Relaxed surfaces of LaMgAl4 (F-43m)

Miller indices refer to the conventional cell with roughly a = 7.9 Å. A slab's termination, or an adsorbate's site, needn't be the most stable one. Unless it was free, the lattice is the bulk crystal's, which may come from another functional.

A (110) slab with Al6Mg4 beyond the crystal's formula (18 Al, 3 La and 7 Mg atoms), relaxed in r2SCAN:
28
Lattice="5.6136 0 0 0 7.9389 0 0 0 26.8673" pbc="T T F"
Al 1.313 5.122 8.009
Al 4.301 5.122 8.009
Mg 2.807 1.738 8.187
Mg 0 7.861 8.239
Al 0 2.924 9.119
Al 2.807 6.992 9.254
La 2.807 3.968 10.578
Al 1.41 0.998 10.708
Al 4.204 0.998 10.708
Mg 0 5.979 10.712
Al 0 2.982 12.011
Al 2.807 6.917 12.029
La 0 0.006 13.434
Mg 2.807 2.048 13.434
Al 1.4 4.95 13.434
Al 4.213 4.95 13.434
Al 2.807 6.917 14.838
Al 0 2.982 14.856
Al 1.41 0.998 16.159
Al 4.204 0.998 16.159
Mg 0 5.979 16.156
La 2.807 3.968 16.289
Al 2.807 6.992 17.613
Al 0 2.924 17.748
Mg 0 7.861 18.628
Mg 2.807 1.738 18.681
Al 1.313 5.122 18.858
Al 4.301 5.122 18.858

A (110) slab with Al4Mg4 beyond the crystal's formula (28 Al, 6 La and 10 Mg atoms), relaxed in r2SCAN:
44
Lattice="7.9389 0 0 0 11.2273 0 0 0 24.0604" pbc="T T F"
La 0.026 0.001 7.613
Al 5.052 1.322 7.922
Al 5.016 4.332 7.978
Al 5.039 6.988 8.013
Al 5.069 9.805 7.971
Mg 1.812 3.079 8.078
Mg 7.848 5.675 8.183
Mg 1.893 8.258 8.189
Al 7.002 2.838 9.072
Al 2.899 5.645 9.205
Al 7.024 8.422 9.182
Al 3.045 11.165 9.199
Mg 6.013 0.016 10.508
Al 0.969 1.399 10.464
Al 0.978 9.838 10.536
La 3.926 2.82 10.555
Al 0.944 4.225 10.705
Mg 6.033 5.569 10.671
La 3.974 8.371 10.74
Al 0.955 7.02 10.761
Al 2.969 0.011 11.983
Al 6.891 2.835 11.953
Al 2.922 5.585 12.108
Al 6.938 8.41 12.077
La 0.005 0.049 13.321
Al 4.924 1.4 13.299
Mg 2.063 2.851 13.39
Al 4.913 4.195 13.355
La 7.895 5.601 13.505
Al 4.948 9.809 13.525
Al 4.938 7.022 13.596
Mg 2.044 8.404 13.552
Al 6.869 2.775 14.856
Al 7.014 8.482 14.862
Al 3.055 11.226 14.879
Al 3.032 5.582 14.989
Mg 5.862 0.163 15.872
Mg 3.878 2.745 15.877
Al 1.069 1.432 16.047
Mg 5.782 5.342 15.982
Al 1.046 4.088 16.083
Al 1.083 7.098 16.138
Al 1.1 9.842 16.089
La 3.995 8.42 16.448

A (110) slab (20 Al, 5 La and 5 Mg atoms), relaxed in r2SCAN:
30
Lattice="5.6136 0 0 0 7.9389 0 0 0 29.6704" pbc="T T F"
Al 0 2.944 8.033
La 2.807 3.965 8.932
Al 1.455 1.112 9.389
Al 4.158 1.112 9.389
Mg 0 5.821 9.492
Al 2.807 6.965 10.574
Al 0 2.961 10.706
Mg 2.807 2.084 11.999
Al 1.448 4.884 11.985
Al 4.165 4.884 11.985
La 0 7.845 12.061
Al 0 2.975 13.422
Al 2.807 6.968 13.372
Al 1.414 1.029 14.835
Al 4.199 1.029 14.835
La 2.807 4.064 14.835
Mg 0 5.908 14.835
Al 0 2.975 16.249
Al 2.807 6.968 16.298
La 0 7.845 17.61
Mg 2.807 2.084 17.671
Al 1.448 4.884 17.686
Al 4.165 4.884 17.686
Al 0 2.961 18.964
Al 2.807 6.965 19.096
Mg 0 5.821 20.178
Al 1.455 1.112 20.282
Al 4.158 1.112 20.282
La 2.807 3.965 20.739
Al 0 2.944 21.638

A (110) slab with Al2LaMg beyond the crystal's formula (30 Al, 8 La and 8 Mg atoms), relaxed in r2SCAN:
46
Lattice="7.9389 0 0 0 11.2273 0 0 0 26.8636" pbc="T T F"
Al 3.006 5.616 8.024
La 3.95 2.732 8.925
La 3.963 8.492 8.941
Al 1.107 4.146 9.312
Al 1.111 7.08 9.318
Al 1.033 1.411 9.397
Al 1.04 9.801 9.418
Mg 5.805 5.612 9.487
Mg 5.999 11.226 9.483
Al 3.024 11.219 10.538
Al 6.936 2.801 10.59
Al 6.938 8.422 10.582
Al 2.979 5.618 10.687
Mg 2.069 2.767 11.886
Mg 2.082 8.455 11.948
Al 4.896 1.423 11.959
Al 4.908 4.179 11.971
La 7.907 5.612 12.018
Al 4.898 7.053 12.001
Al 4.883 9.791 11.98
La 7.869 0.002 12.121
Al 6.913 2.82 13.423
Al 2.952 5.629 13.443
Al 6.922 8.405 13.42
Al 2.944 11.214 13.44
La 3.9 2.804 14.743
La 3.937 8.422 14.846
Al 0.927 1.384 14.905
Al 0.914 4.243 14.884
Mg 6.051 5.579 14.915
Al 0.929 6.981 14.863
Al 0.938 9.855 14.893
Mg 6.039 0.04 14.978
Al 6.948 8.416 16.177
Al 2.967 0.006 16.274
Al 6.993 2.815 16.326
Al 2.969 5.612 16.281
Mg 2.03 2.808 17.38
Al 5.01 4.233 17.446
Mg 1.836 8.422 17.377
Al 5.002 1.396 17.467
Al 5.08 6.954 17.545
Al 5.076 9.888 17.552
La 7.919 0.075 17.938
La 7.933 5.542 17.923
Al 6.975 8.418 18.84

A (110) slab with Al6Mg2 beyond the crystal's formula (30 Al, 6 La and 8 Mg atoms), relaxed in r2SCAN:
44
Lattice="7.9389 0 0 0 11.2273 0 0 0 24.0604" pbc="T T F"
La 0.088 0.027 7.663
Al 5.095 1.278 7.913
Mg 1.679 3.311 8.041
Al 5.04 4.393 7.985
Al 5.089 6.99 8.019
Al 5.125 9.786 7.975
Mg 1.827 8.157 8.226
Al 7.9 5.718 8.487
Al 6.979 2.883 9.104
Al 7.035 8.389 9.239
Al 3.08 11.14 9.205
Al 2.916 5.668 9.272
Mg 6.019 0.023 10.511
Al 0.969 1.416 10.471
La 3.893 2.816 10.469
Al 0.993 9.835 10.549
Mg 5.99 5.576 10.734
La 3.969 8.377 10.739
Al 0.922 4.252 10.759
Al 0.957 7.028 10.84
Al 6.887 2.839 11.931
Al 2.967 0.021 11.969
Al 2.918 5.582 12.13
Al 6.937 8.4 12.091
Al 4.926 1.392 13.22
La 0 0.043 13.321
Mg 2.021 2.845 13.327
Al 4.892 4.169 13.301
Mg 2.05 8.397 13.55
Al 4.962 9.813 13.512
La 7.862 5.604 13.591
Al 4.938 7.004 13.59
Al 3.066 0.031 14.821
Al 6.885 2.753 14.789
Al 7.05 8.508 14.856
Al 3.01 5.538 14.957
Al 3.931 2.703 15.573
Mg 5.796 0.264 15.834
Al 1.12 1.43 16.042
Mg 5.648 5.109 16.019
Al 1.07 4.028 16.075
Al 1.126 7.142 16.147
Al 1.156 9.861 16.085
La 4.057 8.394 16.397

A (110) slab with Al2 beyond the crystal's formula (34 Al, 8 La and 8 Mg atoms), relaxed in r2SCAN:
50
Lattice="7.9389 0 0 0 11.2273 0 0 0 26.8709" pbc="T T F"
Al 2.997 11.222 8.036
Al 7.064 2.858 8.073
Al 3.061 5.654 8.061
La 4.004 2.801 9.006
La 4.024 8.456 9.045
Mg 6.055 0.142 9.192
Mg 6.004 5.503 9.229
Al 1.079 1.434 9.302
Al 1.11 4.217 9.263
Al 1.139 7.082 9.337
Al 1.111 9.776 9.339
Al 6.964 8.408 10.567
Al 2.929 0.004 10.717
Al 6.883 2.793 10.725
Al 2.939 5.617 10.729
Mg 1.957 2.784 11.941
Al 4.854 4.195 12.05
La 7.83 5.632 11.993
Al 4.877 7.049 12.035
Mg 2.022 8.429 11.986
Al 4.852 9.778 12.04
La 7.786 11.188 12.005
Al 4.844 1.43 12.052
Al 6.875 2.815 13.429
Al 6.877 8.405 13.407
Al 2.906 11.219 13.442
Al 2.908 5.629 13.464
Al 0.875 1.377 14.819
Al 0.883 4.256 14.831
Al 0.907 6.985 14.835
Al 0.884 9.839 14.821
Mg 5.926 0.023 14.93
La 3.816 2.846 14.866
Mg 5.992 5.605 14.884
La 3.861 8.402 14.878
Al 2.913 0.014 16.146
Al 6.909 8.417 16.142
Al 6.899 2.802 16.154
Al 2.995 5.626 16.304
Al 5.08 4.258 17.532
Al 5.108 6.952 17.534
Al 5.048 1.373 17.569
Mg 2.035 8.531 17.641
Al 5.079 9.817 17.607
Mg 2.085 2.665 17.679
La 0.055 5.578 17.826
La 0.035 0.005 17.864
Al 6.967 2.812 18.835
Al 7.031 8.38 18.81
Al 3.095 11.176 18.798

A (110) slab with Al2LaMg beyond the crystal's formula (18 Al, 5 La and 5 Mg atoms), relaxed in r2SCAN:
28
Lattice="5.6136 0 0 0 7.9389 0 0 0 26.8673" pbc="T T F"
La 0 0.018 7.578
Al 1.378 5.033 8.004
Al 4.236 5.033 8.004
Mg 2.807 2.016 8.106
Al 2.807 7.062 9.055
Al 0 2.975 9.213
Mg 0 6.102 10.529
Al 1.377 0.923 10.561
Al 4.236 0.923 10.561
La 2.807 3.942 10.721
Al 0 2.854 12.041
Al 2.807 6.934 12.021
Mg 2.807 1.845 13.434
Al 1.388 4.934 13.434
Al 4.225 4.934 13.434
La 0 7.848 13.434
Al 0 2.854 14.827
Al 2.807 6.934 14.847
La 2.807 3.942 16.146
Al 1.377 0.923 16.306
Al 4.236 0.923 16.306
Mg 0 6.102 16.339
Al 0 2.975 17.654
Al 2.807 7.062 17.812
Mg 2.807 2.016 18.761
Al 1.378 5.033 18.863
Al 4.236 5.033 18.863
La 0 0.018 19.289

A (110) slab with Al8Mg2 beyond the crystal's formula (20 Al, 3 La and 5 Mg atoms), relaxed in r2SCAN:
28
Lattice="5.6136 0 0 0 7.9389 0 0 0 26.8673" pbc="T T F"
Al 1.292 5.231 7.992
Al 4.322 5.231 7.992
Mg 2.807 1.626 8.16
Al 0 7.892 8.438
Al 0 2.895 9.062
Al 2.807 6.981 9.323
La 2.807 3.957 10.505
Al 1.405 0.999 10.721
Al 4.209 0.999 10.721
Mg 0 5.955 10.712
Al 0 2.976 12.012
Al 2.807 6.916 12.042
Mg 2.807 2.062 13.434
Al 1.404 4.907 13.434
Al 4.209 4.907 13.434
La 0 7.911 13.434
Al 2.807 6.916 14.825
Al 0 2.976 14.856
Al 1.405 0.999 16.147
Al 4.209 0.999 16.147
Mg 0 5.955 16.155
La 2.807 3.957 16.362
Al 2.807 6.981 17.544
Al 0 2.895 17.806
Al 0 7.892 18.43
Mg 2.807 1.626 18.708
Al 1.292 5.231 18.876
Al 4.322 5.231 18.876

A (110) slab with LaMg3 beyond the crystal's formula (16 Al, 5 La and 7 Mg atoms), relaxed in r2SCAN:
28
Lattice="5.6136 0 0 0 7.9389 0 0 0 26.8673" pbc="T T F"
La 0.059 0.103 7.577
Mg 1.456 4.879 7.593
Al 4.321 5.071 7.965
Mg 2.891 1.966 8.126
Al 2.834 7.048 9.043
Al 5.532 2.934 9.224
Mg 5.538 6.162 10.468
Al 1.364 0.922 10.575
Al 4.212 0.945 10.587
La 2.727 3.996 10.662
Al 5.551 2.865 12.038
Al 2.811 6.942 12.02
Mg 2.851 1.921 13.434
Al 1.361 4.904 13.434
Al 4.172 4.884 13.434
La 0.029 7.827 13.434
Al 5.551 2.865 14.829
Al 2.811 6.942 14.847
La 2.727 3.996 16.205
Al 1.364 0.922 16.292
Al 4.212 0.945 16.28
Mg 5.538 6.162 16.399
Al 5.532 2.934 17.644
Al 2.834 7.048 17.825
Mg 2.891 1.966 18.741
Al 4.321 5.071 18.902
La 0.059 0.103 19.29
Mg 1.456 4.879 19.274

A (110) slab with Al2LaMg5 beyond the crystal's formula (14 Al, 4 La and 8 Mg atoms), relaxed in r2SCAN:
26
Lattice="5.6136 0 0 0 7.9389 0 0 0 26.8709" pbc="T T F"
Mg 2.807 7.082 7.617
Mg 0 3.009 7.689
Mg 0 6.238 8.842
La 2.807 4.044 9.194
Al 1.411 1.064 9.302
Al 4.202 1.064 9.302
Al 2.807 6.929 10.636
Al 0 2.935 10.669
La 0 7.762 11.949
Mg 2.807 1.926 12.04
Al 1.43 4.826 12.066
Al 4.184 4.826 12.066
Al 0 2.852 13.444
Al 2.807 6.821 13.427
Al 1.377 0.857 14.805
Al 4.237 0.857 14.805
Mg 0 5.896 14.831
La 2.807 3.792 14.921
Al 0 2.959 16.235
Al 2.807 6.905 16.202
Al 1.396 5.034 17.569
Al 4.218 5.034 17.569
La 0 0.074 17.676
Mg 2.807 2.268 18.028
Mg 2.807 6.978 19.182
Mg 0 3.113 19.254
